Relaxed structures from a DFT study of these cases:
- aniline adsorbed on α-cristobalite SiO2(101) with 4.9 OCH3 per nm²
- the reaction OMe* + aniline → NHPh* + MeOH on α-cristobalite SiO2(101) with 4.9 OCH3 per nm²
- the reaction aniline → NHPh* + H* (by N-H scission, opening one of the surface's Si-O bonds) on α-cristobalite SiO2(101) with 4.9 OCH3 per nm²
- the reaction aniline → C6H6N(CH3)* + H* (in which the surface's O-C bond parts, with what it took from the surface in brackets) on α-cristobalite SiO2(101) with 4.9 OCH3 per nm²

They can include metastable forms and reference structures, such as a clean host or a free molecule. Learned potentials proposed many of the starting structures, and made any amorphous part.

A slab (C8H32O64Si32), relaxed in r2SCAN+rVV10 with the first 40 atoms held:
136
Lattice="12.8567 0 0 -2.0524 12.6918 0 0 0 30" pbc="T T F"
H 7.08 2.814 6
H 3.353 5.987 6
H -0.375 9.16 6
H 8.755 12.333 6
H 1.73 0.184 6.474
H 10.859 3.357 6.474
H 7.132 6.53 6.474
H 3.405 9.703 6.474
O 5.86 1.102 7.332
O 2.133 4.275 7.332
O 11.262 7.448 7.332
O 7.535 10.621 7.332
Si 6.589 2.542 7.355
Si 2.862 5.715 7.355
Si -0.866 8.888 7.355
Si 8.264 12.061 7.355
Si 2.254 0.294 7.843
O 9.266 0.518 7.774
Si 11.383 3.467 7.843
O 5.539 3.691 7.774
Si 7.656 6.64 7.843
O 1.812 6.864 7.774
Si 3.929 9.813 7.843
O 10.942 10.037 7.774
O 0 2.816 7.898
O 9.129 5.989 7.898
O 5.402 9.162 7.898
O 1.675 12.335 7.898
Si 5.232 0.017 8.345
O 2.383 1.84 8.29
Si 1.505 3.19 8.345
O 11.512 5.013 8.29
Si 10.634 6.363 8.345
O 7.785 8.186 8.29
Si 6.907 9.536 8.345
O 4.058 11.358 8.29
O 7.806 2.577 8.414
O 4.078 5.75 8.414
O 0.351 8.923 8.414
O 9.48 12.096 8.414
Si 9.105 1.719 8.841
Si 5.376 4.89 8.844
Si 1.65 8.064 8.847
Si 10.776 11.238 8.841
O 10.407 2.675 8.865
O 6.678 5.847 8.865
O 2.951 9.022 8.865
O -0.774 12.19 8.867
O 5.272 0.643 9.837
O 1.539 3.829 9.829
O 10.673 7.002 9.829
O 6.922 10.169 9.835
O 8.912 1.11 10.32
O 5.186 4.269 10.32
O 1.467 7.473 10.338
O 10.55 10.638 10.321
Si 4.742 0.373 11.337
O 0.255 2.112 11.305
Si 0.994 3.548 11.32
O 9.338 5.311 11.292
Si 10.111 6.729 11.316
O 5.629 8.479 11.338
Si 6.39 9.904 11.337
O 1.948 11.628 11.338
O 9.087 7.897 11.738
Si 9.554 1.286 11.792
O 3.699 1.528 11.764
Si 5.818 4.429 11.799
O -0.049 4.699 11.751
Si 2.077 7.617 11.829
O -0.193 10.111 11.813
Si -1.662 10.783 11.792
O 5.361 11.064 11.787
O 11.018 0.61 11.859
O 7.287 3.765 11.882
O 3.553 6.973 11.92
O 9.714 2.847 12.174
O 5.962 5.99 12.183
O -1.503 12.332 12.224
Si 12.525 0.993 12.307
Si 8.799 4.172 12.297
Si 5.078 7.333 12.331
O 2.19 9.171 12.272
Si 1.295 10.518 12.299
O 5.956 0.415 12.401
O 2.219 3.594 12.372
O 11.327 6.751 12.381
O 7.623 9.949 12.378
O 8.568 0.561 12.835
Si 3.513 2.743 12.819
O 4.837 3.677 12.838
Si -0.233 5.901 12.821
O 1.09 6.838 12.841
Si 8.908 9.088 12.822
O 10.241 10.016 12.845
Si 5.226 12.282 12.851
O 12.591 1.595 13.809
O 8.893 4.756 13.805
O 5.201 7.881 13.846
O 1.264 11.146 13.796
H 3.936 10.097 14.166
O 3.223 2.228 14.325
O -0.512 5.372 14.322
O 8.632 8.545 14.316
O 5.133 11.8 14.383
H 4.302 0.505 14.746
H 0.715 3.734 14.716
H 6.424 6.438 14.716
H 9.783 6.859 14.72
H -0.362 10.247 14.734
H 10.139 3.42 14.799
C 9.201 3.961 14.946
C 0.705 10.431 14.891
C 4.295 10.791 14.928
H 10.289 12.533 14.92
C -0.01 0.81 14.969
C 5.606 7.116 14.974
H 1.215 9.473 15.037
H 1.066 0.654 15.079
C 4.194 1.532 15.102
H 5.166 2.031 15.061
C 0.488 4.726 15.11
H 1.406 5.319 15.137
C 9.611 7.867 15.1
H 10.559 8.413 15.102
H 8.399 3.246 15.154
H 4.764 6.537 15.365
H 3.44 11.253 15.426
H 5.956 7.809 15.738
H 4.878 10.226 15.657
H 12.472 1.358 15.834
H 9.308 4.634 15.797
H 0.829 11.039 15.788
H 3.845 1.522 16.136
H 0.097 4.63 16.124
H 9.232 7.812 16.121

A slab (C8H32O64Si32), relaxed in r2SCAN+rVV10 with the first 40 atoms held:
136
Lattice="12.8567 0 0 -2.0524 12.6918 0 0 0 30" pbc="T T F"
H 7.08 2.814 6
H 3.353 5.987 6
H -0.375 9.16 6
H 8.755 12.333 6
H 1.73 0.184 6.474
H 10.859 3.357 6.474
H 7.132 6.53 6.474
H 3.405 9.703 6.474
O 5.86 1.102 7.332
O 2.133 4.275 7.332
O 11.262 7.448 7.332
O 7.535 10.621 7.332
Si 6.589 2.542 7.355
Si 2.862 5.715 7.355
Si -0.866 8.888 7.355
Si 8.264 12.061 7.355
Si 2.254 0.294 7.843
O 9.266 0.518 7.774
Si 11.383 3.467 7.843
O 5.539 3.691 7.774
Si 7.656 6.64 7.843
O 1.812 6.864 7.774
Si 3.929 9.813 7.843
O 10.942 10.037 7.774
O 0 2.816 7.898
O 9.129 5.989 7.898
O 5.402 9.162 7.898
O 1.675 12.335 7.898
Si 5.232 0.017 8.345
O 2.383 1.84 8.29
Si 1.505 3.19 8.345
O 11.512 5.013 8.29
Si 10.634 6.363 8.345
O 7.785 8.186 8.29
Si 6.907 9.536 8.345
O 4.058 11.358 8.29
O 7.806 2.577 8.414
O 4.078 5.75 8.414
O 0.351 8.923 8.414
O 9.48 12.096 8.414
Si 9.104 1.718 8.845
Si 5.377 4.891 8.845
Si 1.649 8.064 8.843
Si 10.779 11.237 8.844
O 10.407 2.674 8.865
O 6.679 5.849 8.865
O 2.952 9.019 8.866
O -0.776 12.194 8.865
O 5.26 0.653 9.831
O 1.534 3.826 9.831
O 10.66 7.002 9.83
O 6.936 10.171 9.831
O 8.909 1.116 10.329
O 5.186 4.288 10.329
O 1.445 7.46 10.325
O 10.588 10.632 10.327
Si 4.695 0.403 11.321
O 0.193 2.157 11.319
Si 0.966 3.576 11.32
O 9.326 5.327 11.315
Si 10.095 6.749 11.32
O 5.603 8.504 11.328
Si 6.373 9.925 11.321
O 1.872 11.674 11.321
O 3.673 1.581 11.731
O -0.055 4.754 11.728
O 9.073 7.925 11.734
O 5.35 11.102 11.727
Si 9.521 1.289 11.815
Si 5.794 4.464 11.817
Si 2.064 7.631 11.807
Si -1.657 10.807 11.812
O 10.987 0.62 11.915
O 7.26 3.799 11.924
O 3.528 6.958 11.893
O -0.191 10.142 11.917
O 9.668 2.849 12.207
O 5.936 6.025 12.208
O 2.218 9.191 12.198
O -1.512 12.369 12.2
Si 12.503 1.017 12.32
Si 8.779 4.194 12.323
Si 5.038 7.364 12.315
Si 1.327 10.534 12.323
O 5.909 0.443 12.387
O 2.177 3.613 12.388
O 11.311 6.789 12.384
O 7.587 9.965 12.386
O 8.526 0.544 12.847
Si 3.483 2.769 12.816
O 4.796 3.72 12.845
Si -0.244 5.942 12.814
O 1.074 6.888 12.845
Si 8.888 9.116 12.818
O 10.205 10.062 12.843
Si 5.159 12.287 12.816
O -0.247 1.6 13.828
O 8.895 4.786 13.826
O 5.112 7.952 13.824
O 1.438 11.113 13.832
O 3.208 2.225 14.313
O -0.524 5.397 14.309
O 8.615 8.579 14.316
O 4.88 11.736 14.308
H 4.396 0.566 14.723
H 0.618 3.705 14.715
H 9.773 6.904 14.742
H 6.039 10.052 14.703
H 2.729 9.831 14.835
H 0.986 0.297 14.875
H 10.158 3.53 14.894
C 0.012 0.783 14.966
C 9.17 3.991 14.974
H 5.987 6.442 14.952
H 4.206 6.499 15.013
C 5.117 7.104 14.967
C 1.755 10.31 14.964
H 12.092 0.022 15.089
C 4.205 1.573 15.098
H 5.14 2.141 15.093
H 8.415 3.21 15.105
C 0.454 4.716 15.093
H 1.404 5.257 15.093
C 9.606 7.921 15.103
H 10.552 8.469 15.079
H 0.991 9.544 15.129
C 5.861 11.056 15.091
H 6.804 11.609 15.102
H 0.016 1.43 15.843
H 9.153 4.651 15.841
H 1.794 10.967 15.833
H 5.167 7.738 15.852
H 3.831 1.515 16.121
H 0.076 4.664 16.115
H 9.241 7.887 16.13
H 5.478 10.988 16.11

A slab (C13H35NO63Si32), relaxed in r2SCAN+rVV10 with the first 40 atoms held:
144
Lattice="12.8567 0 0 -2.0524 12.6918 0 0 0 30" pbc="T T F"
H 7.08 2.814 6
H 3.353 5.987 6
H -0.375 9.16 6
H 8.755 12.333 6
H 1.73 0.184 6.474
H 10.859 3.357 6.474
H 7.132 6.53 6.474
H 3.405 9.703 6.474
O 5.86 1.102 7.332
O 2.133 4.275 7.332
O 11.262 7.448 7.332
O 7.535 10.621 7.332
Si 6.589 2.542 7.355
Si 2.862 5.715 7.355
Si -0.866 8.888 7.355
Si 8.264 12.061 7.355
Si 2.254 0.294 7.843
O 9.266 0.518 7.774
Si 11.383 3.467 7.843
O 5.539 3.691 7.774
Si 7.656 6.64 7.843
O 1.812 6.864 7.774
Si 3.929 9.813 7.843
O 10.942 10.037 7.774
O 0 2.816 7.898
O 9.129 5.989 7.898
O 5.402 9.162 7.898
O 1.675 12.335 7.898
Si 5.232 0.017 8.345
O 2.383 1.84 8.29
Si 1.505 3.19 8.345
O 11.512 5.013 8.29
Si 10.634 6.363 8.345
O 7.785 8.186 8.29
Si 6.907 9.536 8.345
O 4.058 11.358 8.29
O 7.806 2.577 8.414
O 4.078 5.75 8.414
O 0.351 8.923 8.414
O 9.48 12.096 8.414
Si 9.101 1.717 8.84
Si 5.377 4.891 8.847
Si 1.65 8.064 8.844
O 10.406 2.673 8.867
O 6.68 5.847 8.865
O 2.953 9.019 8.866
Si 10.78 11.239 8.85
O -0.775 12.195 8.864
O 5.26 0.655 9.83
O 1.531 3.835 9.828
O 10.671 6.992 9.834
O 6.933 10.174 9.83
O 8.877 1.095 10.308
O 5.193 4.289 10.333
O 1.451 7.458 10.326
O 10.6 10.656 10.345
Si 4.696 0.402 11.321
O 0.248 2.134 11.321
Si 0.982 3.572 11.322
Si 10.103 6.75 11.32
O 5.599 8.478 11.292
Si 6.357 9.904 11.313
O 1.871 11.674 11.313
O 9.347 5.325 11.362
O 3.68 1.581 11.738
O -0.056 4.737 11.741
O 9.08 7.929 11.716
O 5.318 11.062 11.733
O 10.981 0.605 11.839
Si 9.508 1.26 11.783
Si 5.798 4.461 11.823
Si 2.064 7.634 11.811
Si -1.666 10.831 11.843
O 7.266 3.797 11.932
O 3.528 6.963 11.913
O -0.198 10.171 11.96
O 9.648 2.818 12.175
O 5.938 6.021 12.215
O 2.205 9.194 12.199
Si 12.468 1.037 12.317
Si 8.785 4.174 12.345
Si 5.045 7.362 12.316
Si 1.332 10.548 12.336
O -1.546 12.383 12.271
O 5.916 0.435 12.383
O 2.2 3.631 12.38
O 11.305 6.781 12.404
O 7.567 9.939 12.384
O 8.542 0.488 12.818
Si 3.49 2.769 12.825
Si -0.238 5.932 12.818
O 1.07 6.884 12.842
Si 8.881 9.11 12.809
Si 5.156 12.262 12.811
O 4.812 3.707 12.853
O 10.188 10.061 12.853
O 12.455 1.704 13.789
O 5.153 7.974 13.812
O 1.495 11.139 13.832
N 8.94 4.742 13.956
H 9.595 5.501 14.094
H 7.337 2.625 14.239
O 3.195 2.234 14.316
O -0.536 5.409 14.319
O 8.607 8.528 14.293
O 4.884 11.738 14.316
H 4.509 0.667 14.719
H 0.609 3.71 14.7
H 10.437 7.61 14.737
H 6.126 10.119 14.731
H 10.67 1.308 14.785
H 2.734 9.784 14.807
C 11.749 1.161 14.9
H 6.347 6.679 14.915
H 11.962 0.094 15.022
C 5.373 7.169 14.968
C 1.818 10.356 14.975
C 4.175 1.614 15.147
C 7.978 2.818 15.093
C 8.852 3.911 15.077
C 0.43 4.706 15.106
H 1.372 5.259 15.146
H 4.593 6.409 15.074
C 5.886 11.111 15.117
H 6.794 11.72 15.148
C 9.621 8.157 15.219
H 1.001 9.671 15.224
H 5.034 2.275 15.289
H 10.038 9.045 15.702
H 12.075 1.692 15.794
H 5.348 7.827 15.837
H 1.975 11.04 15.809
H 9.164 7.52 15.976
H 3.711 1.425 16.115
H 0.026 4.615 16.115
H 5.487 11.019 16.128
H 7.253 1.128 16.174
C 7.927 1.977 16.196
C 9.647 4.153 16.204
H 10.336 4.991 16.189
C 8.726 2.215 17.31
C 9.578 3.315 17.306
H 8.68 1.558 18.169
H 10.204 3.518 18.168

A slab (C8H32O64Si32), relaxed in r2SCAN+rVV10 with the first 40 atoms held:
136
Lattice="12.8567 0 0 -2.0524 12.6918 0 0 0 30" pbc="T T F"
H 7.08 2.814 6
H 3.353 5.987 6
H -0.375 9.16 6
H 8.755 12.333 6
H 1.73 0.184 6.474
H 10.859 3.357 6.474
H 7.132 6.53 6.474
H 3.405 9.703 6.474
O 5.86 1.102 7.332
O 2.133 4.275 7.332
O 11.262 7.448 7.332
O 7.535 10.621 7.332
Si 6.589 2.542 7.355
Si 2.862 5.715 7.355
Si -0.866 8.888 7.355
Si 8.264 12.061 7.355
Si 2.254 0.294 7.843
O 9.266 0.518 7.774
Si 11.383 3.467 7.843
O 5.539 3.691 7.774
Si 7.656 6.64 7.843
O 1.812 6.864 7.774
Si 3.929 9.813 7.843
O 10.942 10.037 7.774
O 0 2.816 7.898
O 9.129 5.989 7.898
O 5.402 9.162 7.898
O 1.675 12.335 7.898
Si 5.232 0.017 8.345
O 2.383 1.84 8.29
Si 1.505 3.19 8.345
O 11.512 5.013 8.29
Si 10.634 6.363 8.345
O 7.785 8.186 8.29
Si 6.907 9.536 8.345
O 4.058 11.358 8.29
O 7.806 2.577 8.414
O 4.078 5.75 8.414
O 0.351 8.923 8.414
O 9.48 12.096 8.414
Si 9.105 1.719 8.842
Si 5.376 4.89 8.843
Si 1.65 8.065 8.847
Si 10.776 11.238 8.841
O 10.407 2.675 8.865
O 6.678 5.848 8.866
O 2.952 9.022 8.866
O -0.774 12.189 8.867
O 5.27 0.642 9.837
O 1.54 3.831 9.828
O 10.673 7.004 9.828
O 6.924 10.169 9.835
O 8.917 1.109 10.321
O 5.185 4.27 10.32
O 1.466 7.472 10.336
O 10.55 10.635 10.32
Si 4.74 0.378 11.339
O 0.248 2.121 11.305
Si 0.993 3.554 11.32
O 9.336 5.325 11.302
Si 10.113 6.74 11.317
O 5.626 8.489 11.344
Si 6.391 9.912 11.339
O 1.942 11.635 11.345
O 9.093 7.912 11.736
Si 9.555 1.292 11.794
O 3.699 1.535 11.762
Si 5.818 4.433 11.798
O -0.046 4.708 11.75
Si 2.079 7.62 11.825
O -0.194 10.11 11.812
Si -1.661 10.786 11.79
O 5.365 11.077 11.782
O 11.017 0.613 11.874
O 7.287 3.769 11.88
O 3.554 6.973 11.911
O 9.717 2.855 12.168
O 5.964 5.995 12.179
O -1.496 12.338 12.208
Si 12.529 0.996 12.305
Si 8.798 4.177 12.298
Si 5.077 7.336 12.328
O 2.193 9.174 12.265
Si 1.294 10.517 12.3
O 5.954 0.421 12.402
O 2.217 3.599 12.373
O 11.332 6.765 12.377
O 7.622 9.958 12.382
O 8.564 0.575 12.838
Si 3.512 2.749 12.82
O 4.835 3.686 12.839
Si -0.231 5.912 12.819
O 1.095 6.844 12.844
Si 8.909 9.098 12.824
O 10.24 10.03 12.849
Si 5.227 12.291 12.85
O -0.239 1.592 13.81
O 8.889 4.75 13.811
O 5.189 7.875 13.849
O 1.259 11.131 13.803
H 3.905 10.123 14.139
O 3.224 2.231 14.325
O -0.518 5.388 14.32
O 8.634 8.548 14.316
O 5.134 11.802 14.38
H 4.292 0.498 14.736
H 0.656 3.712 14.711
H 9.793 6.858 14.686
H -0.333 10.164 14.735
H 10.164 3.457 14.824
H 6.488 6.531 14.759
H 1.002 0.365 14.929
C 9.189 3.936 14.942
C 0.728 10.385 14.892
C 4.302 10.782 14.913
C -0.007 0.784 14.959
H 5.17 2.016 15.05
C 5.562 7.073 14.963
H 1.27 9.444 15.027
H 10.067 12.664 15.029
C 4.194 1.525 15.095
H 8.424 3.168 15.088
C 0.462 4.711 15.106
H 1.4 5.274 15.132
C 9.609 7.854 15.091
H 10.553 8.407 15.12
H 4.77 6.359 15.209
H 3.472 11.236 15.458
H 4.901 10.18 15.598
H -0.102 1.423 15.837
H 9.214 4.586 15.817
H 5.722 7.738 15.811
H 0.832 10.988 15.795
H 3.85 1.515 16.13
H 0.07 4.629 16.12
H 9.22 7.767 16.106

A slab (C8H32O64Si32), relaxed in r2SCAN+rVV10 with the first 40 atoms held:
136
Lattice="12.8567 0 0 -2.0524 12.6918 0 0 0 30" pbc="T T F"
H 7.08 2.814 6
H 3.353 5.987 6
H -0.375 9.16 6
H 8.755 12.333 6
H 1.73 0.184 6.474
H 10.859 3.357 6.474
H 7.132 6.53 6.474
H 3.405 9.703 6.474
O 5.86 1.102 7.332
O 2.133 4.275 7.332
O 11.262 7.448 7.332
O 7.535 10.621 7.332
Si 6.589 2.542 7.355
Si 2.862 5.715 7.355
Si -0.866 8.888 7.355
Si 8.264 12.061 7.355
Si 2.254 0.294 7.843
O 9.266 0.518 7.774
Si 11.383 3.467 7.843
O 5.539 3.691 7.774
Si 7.656 6.64 7.843
O 1.812 6.864 7.774
Si 3.929 9.813 7.843
O 10.942 10.037 7.774
O 0 2.816 7.898
O 9.129 5.989 7.898
O 5.402 9.162 7.898
O 1.675 12.335 7.898
Si 5.232 0.017 8.345
O 2.383 1.84 8.29
Si 1.505 3.19 8.345
O 11.512 5.013 8.29
Si 10.634 6.363 8.345
O 7.785 8.186 8.29
Si 6.907 9.536 8.345
O 4.058 11.358 8.29
O 7.806 2.577 8.414
O 4.078 5.75 8.414
O 0.351 8.923 8.414
O 9.48 12.096 8.414
Si 9.104 1.718 8.845
Si 5.377 4.892 8.844
Si 1.65 8.064 8.844
Si 10.779 11.238 8.844
O 10.407 2.674 8.866
O 6.679 5.848 8.865
O 2.952 9.021 8.865
O -0.775 12.194 8.865
O 5.259 0.654 9.83
O 1.532 3.827 9.83
O 10.661 7 9.83
O 6.935 10.173 9.831
O 8.91 1.116 10.328
O 5.184 4.288 10.328
O 1.457 7.461 10.328
O 10.585 10.636 10.328
Si 4.692 0.409 11.32
O 0.191 2.161 11.32
Si 0.964 3.581 11.319
O 9.319 5.335 11.322
Si 10.093 6.753 11.32
O 5.592 8.509 11.323
Si 6.366 9.926 11.32
O 1.866 11.682 11.326
O 3.672 1.59 11.725
O -0.057 4.76 11.726
O 9.073 7.934 11.725
O 5.347 11.108 11.725
Si 9.521 1.292 11.814
Si 5.794 4.466 11.814
Si 2.067 7.638 11.814
Si -1.661 10.812 11.814
O 10.986 0.624 11.916
O 7.259 3.797 11.92
O 3.532 6.971 11.919
O -0.195 10.145 11.917
O 9.67 2.854 12.2
O 5.943 6.028 12.198
O 2.215 9.2 12.2
O -1.513 12.374 12.202
Si 12.502 1.022 12.323
Si 8.776 4.194 12.325
Si 5.049 7.368 12.325
Si 1.321 10.54 12.326
O 5.906 0.449 12.384
O 2.176 3.62 12.387
O 11.307 6.793 12.386
O 7.579 9.965 12.387
O 8.524 0.551 12.846
Si 3.482 2.775 12.814
O 4.795 3.726 12.845
Si -0.246 5.947 12.814
O 1.069 6.896 12.844
Si 8.884 9.12 12.814
O 10.198 10.07 12.844
Si 5.157 12.294 12.813
O -0.249 1.607 13.83
O 8.886 4.776 13.833
O 5.16 7.948 13.834
O 1.427 11.117 13.836
O 3.205 2.224 14.307
O -0.525 5.4 14.308
O 8.607 8.572 14.308
O 4.875 11.745 14.306
H 4.376 0.556 14.725
H 0.647 3.731 14.726
H 9.778 6.901 14.718
H 6.079 10.095 14.709
H 10.142 3.459 14.837
H 6.41 6.617 14.827
H 2.734 9.855 14.845
H 1.002 0.307 14.86
C 0.034 0.802 14.97
C 9.188 3.975 14.971
C 5.463 7.142 14.969
C 1.749 10.313 14.967
H 12.112 0.048 15.122
C 4.198 1.567 15.094
H 5.139 2.124 15.083
C 0.463 4.74 15.098
H 1.403 5.3 15.096
C 9.598 7.91 15.093
H 10.54 8.467 15.087
H 1 9.529 15.119
C 5.866 11.092 15.098
H 6.793 11.673 15.122
H 8.4 3.239 15.153
H 4.667 6.414 15.156
H 0.067 1.459 15.838
H 9.261 4.64 15.832
H 5.55 7.805 15.83
H 1.765 10.964 15.841
H 3.826 1.519 16.118
H 0.085 4.688 16.12
H 9.225 7.856 16.116
H 5.473 11.011 16.112
